Relaxed structures from a DFT study of amorphous NiSi2; melt-quenched

They can include metastable forms, forms that only their symmetry keeps from distorting, and reference structures, such as a clean host or a free molecule. Many lattices were held, and may come from another functional. Learned potentials proposed many of the starting structures, and made any amorphous part.

A cell of the glass (47 Ni and 94 Si atoms), relaxed in PBEsol with its volume free:
141
Lattice="12.5242 0 0 0 12.5242 0 0 0 12.5242" pbc="T T T"
Ni 6.911 10.448 0.072
Si 9.284 1.619 0.435
Si 0.644 3.855 0.415
Si 5.628 6.233 0.452
Ni 10.824 9.813 0.547
Si 7.808 3.436 0.576
Ni 4.225 4.474 0.641
Si 9.588 4.934 0.713
Ni 8.441 8.638 0.753
Si 5.886 1.01 1.022
Ni 4.595 10.302 0.951
Si 7.905 12.355 1.034
Si 2.869 2.578 1.15
Si 0.096 10.975 1.26
Si 0.678 0.725 1.423
Si 1.315 6.963 1.679
Si 5.807 3.261 1.813
Si 11.594 7.62 1.828
Si 3.107 8.745 1.787
Si 11.385 4.059 1.889
Ni 2.375 11.005 1.885
Ni 2.11 4.706 2.05
Si 9.164 6.808 2.037
Si 11.072 1.585 2.118
Si 6.612 9.711 2.108
Si 6.849 7.273 2.162
Si 4.343 12.225 2.208
Si 9.474 9.557 2.624
Ni 2.531 0.978 2.807
Si 4.227 5.148 2.806
Ni 11.707 9.641 2.889
Si 8.293 0.153 3.323
Si 1.38 2.865 3.321
Si 4.385 7.46 3.287
Si 1.431 9.536 3.334
Si 6.219 1.419 3.816
Ni 10.414 7.483 3.849
Ni 11.684 3.001 3.907
Si 11.612 5.427 3.881
Si 1.415 6.041 3.895
Ni 5.45 3.662 4.039
Ni 7.867 10.474 3.992
Ni 10.343 0.8 4.098
Ni 8.011 6.434 4.08
Ni 6.259 8.454 4.09
Si 5.653 10.825 4.082
Si 2.115 11.746 4.115
Si 7.667 4.165 4.183
Ni 0.384 0.804 4.268
Si 11.631 11.358 4.433
Ni 4.402 0.101 4.537
Ni 2.786 4.28 4.452
Si 9.494 2.78 4.714
Si 3.487 2.149 4.78
Si 5.884 5.914 4.806
Si 12.034 8.826 4.876
Si 2.195 7.984 4.983
Si 8.594 8.492 4.965
Si 9.385 11.517 5.34
Ni 4.318 7.405 5.536
Si 0.784 4.373 5.604
Si 9.814 6.097 5.609
Ni 5.612 2 5.939
Ni 11.049 4.208 5.888
Si 11.594 1.795 5.998
Ni 0.863 11.47 6.021
Si 4.402 4.116 6.099
Si 4.882 9.467 6.119
Si 3.227 11.121 6.117
Si 1.474 1.196 6.237
Si 7.122 10.277 6.186
Ni 9.469 0.983 6.415
Ni 7.91 3.047 6.358
Si 7.64 5.298 6.538
Ni 10.859 7.976 6.527
Ni 2.384 3.22 6.78
Si 0.82 8.366 6.947
Si 11.43 10.343 6.904
Si 4.694 0.271 7.052
Ni 5.479 5.855 7.154
Si 0.035 6.1 7.156
Ni 8.73 9.005 7.184
Si 7.322 1.079 7.251
Si 3.084 6.817 7.323
Si 9.861 2.839 7.545
Si 6.99 7.68 7.58
Ni 8.354 11.532 7.569
Si 6.14 3.548 7.745
Ni 8.997 6.597 7.815
Ni 2.523 12.389 7.857
Si 10.632 5.067 7.974
Ni 4.858 8.114 7.969
Si 0.46 2.759 8.095
Ni 1.09 10.254 8.122
Si 10.414 12.336 8.094
Si 0.269 12.426 8.189
Si 1.949 4.956 8.312
Si 3.434 1.913 8.448
Si 6.207 11.547 8.369
Ni 4.058 4.195 8.505
Si 2.905 9.091 8.608
Si 10.315 8.223 8.783
Ni 7.933 2.884 9.053
Ni 12.454 4.93 9.335
Si 8.602 9.878 9.305
Si 5 6.159 9.44
Si 8.58 5.061 9.488
Si 5.637 9.528 9.544
Si 12.186 9.489 9.629
Ni 1.5 1.223 9.712
Ni 5.422 2.445 9.707
Ni 10.42 3.437 9.676
Si 7.218 0.755 9.759
Si 2.21 11.318 9.876
Ni 11.497 0.749 9.96
Ni 9.24 11.913 10.048
Si 3.215 7.442 10.286
Ni 8.961 7.154 10.452
Ni 11.583 7.222 10.454
Si 9.448 1.626 10.606
Si 12.47 2.89 10.564
Si 1.136 6.339 10.619
Ni 3.564 9.68 10.783
Si 6.87 3.744 10.94
Si 4.4 4.221 10.888
Si 6.865 6.24 10.936
Si 3.255 2.129 10.974
Si 10.487 5.303 11.054
Si 7.358 8.79 11.065
Si 11.159 11.117 11.055
Si 5.224 0.869 11.3
Si 5.178 11.095 11.382
Si 0.626 12.386 11.477
Si 0.051 8.752 11.872
Ni 1.321 1.901 12.089
Si 8.997 10.768 12.062
Si 10.285 7.656 12.306
Ni 2.152 7.901 12.332
Si 2.007 10.317 12.275
Si 4.578 8.284 12.367
Si 2.371 5.536 12.455

A cell of the glass (47 Ni and 94 Si atoms), relaxed in PBEsol with its volume free:
141
Lattice="12.411 0 0 0 12.411 0 0 0 12.411" pbc="T T T"
Ni 7.537 7.846 0.023
Si 2.261 9.999 0.045
Si 10.361 2.784 0.133
Ni 2.109 5.591 0.054
Si 6.844 5.624 0.076
Si 11.672 8.428 0.074
Ni 8.743 1.224 0.306
Si 0.132 11.403 0.521
Si 4.715 0.685 0.568
Ni 1.171 2.998 0.576
Si 3.386 3.578 0.561
Ni 4.637 5.541 0.62
Ni 3.426 7.978 0.606
Si 7.102 2.669 0.746
Si 9.222 6.509 0.82
Ni 5.62 11.023 0.992
Si 7.679 9.911 1.107
Si 5.714 7.306 1.502
Ni 10.714 0.426 1.565
Ni 2.939 1.569 1.581
Si 8.23 4.481 1.821
Si 0.647 4.9 1.808
Si 10.461 10.642 1.845
Ni 6.631 0.792 1.863
Si 3.769 9.9 1.903
Si 2.077 11.889 1.936
Si 11.673 2.761 2.06
Si 2.915 6.141 2.133
Si 12.407 9.087 2.275
Si 4.962 2.196 2.648
Si 8.817 1.237 2.735
Si 4.857 4.577 2.72
Ni 2.525 3.885 2.872
Si 10.215 7.278 2.924
Ni 2.023 8.112 2.913
Si 1.269 1.989 3.076
Si 0.114 6.694 3.21
Si 5.583 11.048 3.227
Si 9.87 3.43 3.408
Si 8.397 9.678 3.373
Si 11.657 0.576 3.664
Ni 10.606 9.381 3.715
Si 1.87 10.227 3.701
Si 5.762 7.67 3.818
Ni 9.677 11.731 3.805
Si 7.067 4.701 3.883
Ni 4.096 9.441 4.092
Ni 1.432 0.033 4.236
Ni 3.265 1.744 4.213
Ni 5.627 0.745 4.323
Si 7.233 2.36 4.376
Si 9.134 5.732 4.364
Si 7.49 11.797 4.437
Si 3.427 7.211 4.5
Si 1.323 4.898 4.604
Si 3.742 11.88 4.644
Ni 5.238 5.597 4.805
Ni 6.648 9.488 4.817
Si 3.605 3.915 4.94
Ni 1.102 7.187 5.197
Ni 0.262 9.583 5.212
Si 11.228 7.768 5.322
Si 11.003 1.767 5.625
Ni 10.069 4.001 5.64
Si 10.712 10.577 5.725
Ni 2.626 10.419 5.928
Si 9.232 0.067 6.031
Si 1.916 1.595 6.114
Si 12.375 3.657 6.063
Si 7.503 7.825 6.097
Ni 2.894 5.717 6.159
Si 4.361 1.245 6.318
Ni 9.509 6.67 6.348
Si 4.727 9.251 6.267
Si 0.671 11.66 6.254
Ni 6.505 1.84 6.53
Si 8.703 2.427 6.531
Si 5.647 3.949 6.532
Si 4.797 6.966 6.692
Si 7.269 10.696 6.652
Ni 6.747 5.872 6.929
Si 1.421 8.82 6.95
Ni 3.542 3.238 7.193
Si 11.22 5.441 7.208
Ni 11.274 12.407 7.327
Si 0.935 6.507 7.351
Si 10.018 8.63 7.44
Si 8.656 4.762 7.466
Si 2.997 11.954 7.608
Ni 9.374 10.831 7.665
Ni 1.123 2.818 7.803
Si 5.966 12.314 7.804
Ni 8.221 0.729 8.028
Ni 3.318 9.474 8.149
Si 2.187 4.748 8.22
Ni 4.469 5.353 8.228
Ni 8.236 7.236 8.39
Si 0.766 0.661 8.486
Si 5.607 9.758 8.511
Si 10.25 1.621 8.576
Si 7.916 9.407 8.736
Si 6.678 2.304 8.774
Si 3.48 7.317 8.941
Si 11.726 3.384 9.052
Ni 1.273 8.186 9.087
Si 6.482 5.764 9.194
Si 11.645 9.033 9.161
Ni 10.237 5.206 9.259
Ni 4.514 11.474 9.326
Si 2.778 2.372 9.358
Si 11.129 11.395 9.369
Si 4.849 3.548 9.52
Si 8.306 3.955 9.723
Si 12.081 6.456 9.74
Ni 2.54 0.255 9.936
Si 9.876 7.546 9.89
Si 2.32 10.366 9.924
Ni 6.805 0.272 9.98
Ni 1.855 6.003 10.067
Si 8.677 11.208 10.082
Si 6.661 7.897 10.291
Si 8.562 1.67 10.434
Ni 4.52 8.916 10.353
Si 4.718 1.02 10.593
Ni 8.249 5.998 10.749
Ni 0.233 0.004 10.792
Si 1.817 3.899 10.894
Si 12.25 2.312 11.148
Ni 0.435 9.82 11.07
Si 3.973 6.662 11.172
Si 10.563 0.394 11.512
Si 1.597 7.794 11.521
Si 4.216 11.045 11.531
Si 10.237 4.978 11.607
Si 5.427 3.661 11.807
Si 9.405 8.955 11.774
Si 1.894 0.958 12.044
Si 7.205 12.066 12.144
Si 12.253 6.123 12.23
Si 5.545 9.044 12.356
Ni 9.289 11.105 12.355

A cell of the glass (47 Ni and 94 Si atoms), relaxed in PBEsol with its volume free:
141
Lattice="12.4043 0 0 0 12.4043 0 0 0 12.4043" pbc="T T T"
Ni 8.348 5.365 0.066
Si 4.681 3.625 0.193
Si 5.976 5.837 0.245
Si 2.32 10.019 0.202
Si 11.664 2.615 0.266
Ni 0.576 11.614 0.44
Ni 6.213 1.858 0.497
Si 9.125 11.771 0.684
Si 12.1 6.945 0.768
Si 10.364 8.514 0.991
Si 7.083 9.712 0.999
Si 4.316 7.989 1.18
Si 4.525 10.826 1.197
Ni 11.203 0.608 1.345
Si 2.361 5.278 1.259
Si 1.671 8.086 1.436
Ni 1.026 3.431 1.521
Ni 2.655 12.042 1.508
Si 9.315 1.821 1.611
Si 9.671 4.324 1.611
Si 4.254 1.199 1.651
Ni 8.466 7.535 1.654
Si 11.308 10.638 1.688
Si 0.917 1.159 1.903
Ni 4.574 4.996 1.937
Si 11.857 4.993 2.004
Ni 9.079 10.066 2.169
Si 7.584 5.314 2.29
Ni 6.049 7.029 2.331
Si 3.153 3.141 2.427
Si 6.295 3.303 2.4
Ni 3.051 6.853 2.708
Ni 5.332 9.44 2.659
Si 6.435 0.785 2.838
Si 0.828 9.509 3.096
Si 8.628 12.173 3.208
Si 7.402 8.741 3.344
Ni 0.068 11.684 3.325
Si 9.894 7.027 3.355
Ni 4.538 11.877 3.423
Si 2.351 0.352 3.723
Si 10.717 0.953 3.727
Si 8.841 2.965 3.738
Si 0.601 3.709 3.81
Si 3.479 8.803 3.897
Ni 4.692 3.636 4.037
Si 4.933 5.934 4.035
Ni 11.635 5.76 4.141
Si 1.502 5.923 4.059
Ni 7.789 6.659 4.23
Si 10.659 10.293 4.211
Ni 0.405 1.54 4.27
Si 11.781 8.131 4.376
Ni 6.757 2.418 4.501
Ni 2.228 10.594 4.524
Ni 8.429 10.328 4.561
Si 6.072 10.484 4.579
Ni 2.618 2.48 4.681
Si 9.432 5.061 4.8
Si 4.718 1.406 4.909
Ni 10.898 3.148 4.889
Ni 5.511 8.076 4.867
Ni 7.238 0.024 5.113
Ni 3.169 6.848 5.253
Si 8.752 8.335 5.647
Si 6.061 4.313 5.736
Si 3.275 4.432 5.669
Si 3.905 11.557 5.715
Ni 11.429 11.908 5.749
Ni 1.647 0.263 5.984
Ni 0.571 6.96 5.967
Si 2.077 8.69 6.061
Si 7.997 1.841 6.235
Si 9.157 11.6 6.23
Si 10.336 1.426 6.345
Si 11.484 5.162 6.254
Si 0.773 10.631 6.323
Si 7.842 5.712 6.535
Si 5.213 6.535 6.589
Si 1.72 2.443 6.726
Si 5.485 9.536 6.725
Si 10.926 8.086 6.771
Ni 3.833 1.051 7.043
Ni 6.95 7.798 7.114
Si 11.872 3.081 7.151
Si 5.51 2.52 7.263
Si 6.799 11.848 7.316
Si 2.966 6.183 7.462
Si 10.968 10.314 7.547
Ni 4.551 4.523 7.645
Si 12.332 0.637 7.673
Ni 4.516 11.182 7.95
Si 3.073 9.481 8.066
Si 2.327 11.998 8.07
Si 0.734 5.98 8.198
Si 10.692 6.166 8.18
Si 8.66 8.791 8.186
Si 7.637 2.19 8.548
Ni 8.945 11.095 8.467
Si 3.302 2.669 8.566
Si 7.973 4.65 8.706
Ni 6.686 9.956 8.68
Ni 5.756 0.87 8.828
Si 0.764 10.267 8.831
Si 9.66 0.962 8.857
Si 10.629 3.174 9.186
Si 3.637 7.581 9.435
Si 6.128 7.795 9.389
Ni 6.023 3.562 9.481
Si 1.459 3.991 9.523
Ni 0.81 0.037 9.783
Ni 3.467 0.546 9.758
Si 4.752 5.469 9.779
Ni 11.121 10.821 9.772
Si 7.278 12.036 9.883
Ni 9.841 5.16 9.972
Si 8.831 7.165 9.967
Si 1.157 7.164 10.217
Si 4.951 11.131 10.229
Si 0.064 2.141 10.303
Ni 2.213 9.176 10.309
Ni 6.895 5.841 10.433
Ni 3.515 3.648 10.607
Si 8.747 10.033 10.572
Si 5.054 1.896 10.786
Ni 9.307 12.241 10.837
Si 11.379 6.544 10.952
Si 10.692 8.823 11.074
Ni 6.543 9.473 11.124
Si 0.301 10.087 11.239
Si 2.684 5.669 11.289
Si 11.461 0.139 11.42
Si 4.306 8.924 11.416
Si 7.013 3.701 11.571
Si 2.167 0.535 11.678
Si 9.724 3.664 11.669
Si 8.345 1.648 11.824
Si 1.832 2.863 11.943
Si 7.585 7.621 11.935
Ni 4.409 0.111 12.051
Si 6.574 11.903 12.328
